Relaxed structures from a DFT study of the 180° domain wall on (11-20) in wurtzite InN

They can include metastable forms and reference structures, such as a clean host or a free molecule. Learned potentials proposed many of the starting structures, and made any amorphous part.

The unit cell (InN), relaxed in r2SCAN+rVV10:
{"group": "P6_3mc", "cell": {"a": 3.396, "c": 5.888}, "sites": [["In", "2b", "1/3", "2/3", 0.0684], ["N", "2b", "1/3", "2/3", 0.4316]]}

The unit cell (InN), relaxed in LDA:
{"group": "P6_3mc", "cell": {"a": 3.364, "c": 5.843}, "sites": [["In", "2b", "1/3", "2/3", 0.0687], ["N", "2b", "1/3", "2/3", 0.4313]]}

The unit cell (InN), relaxed in HSE06:
{"group": "P6_3mc", "cell": {"a": 3.397, "c": 5.873}, "sites": [["In", "2b", "1/3", "2/3", 0.0678], ["N", "2b", "1/3", "2/3", 0.4322]]}

The unit cell (InN), relaxed in r2SCAN:
{"group": "P6_3mc", "cell": {"a": 3.406, "c": 5.899}, "sites": [["In", "2b", "1/3", "2/3", 0.0681], ["N", "2b", "1/3", "2/3", 0.4319]]}

The unit cell (InN), relaxed in PBEsol:
{"group": "P6_3mc", "cell": {"a": 3.396, "c": 5.891}, "sites": [["In", "2b", "1/3", "2/3", 0.0684], ["N", "2b", "1/3", "2/3", 0.4316]]}
